Relaxed surfaces of SnAs2S2 (R-3m)

Miller indices refer to the conventional cell with roughly a = 3.6 Å, c = 30.6 Å. A slab's termination, or an adsorbate's site, needn't be the most stable one. Unless it was free, the lattice is the bulk crystal's, which may come from another functional.

A (0001) slab (2 As, 2 S and 1 Sn atoms), relaxed in r2SCAN+rVV10 with the first atom held:
5
Lattice="3.639 0 0 -1.8195 3.1515 0 0 0 21.6535" pbc="T T F"
S 0 2.101 10.095
S 0 0 7.147
Sn 1.82 1.051 8.619
As 0 0 13.209
As 1.82 1.051 14.561
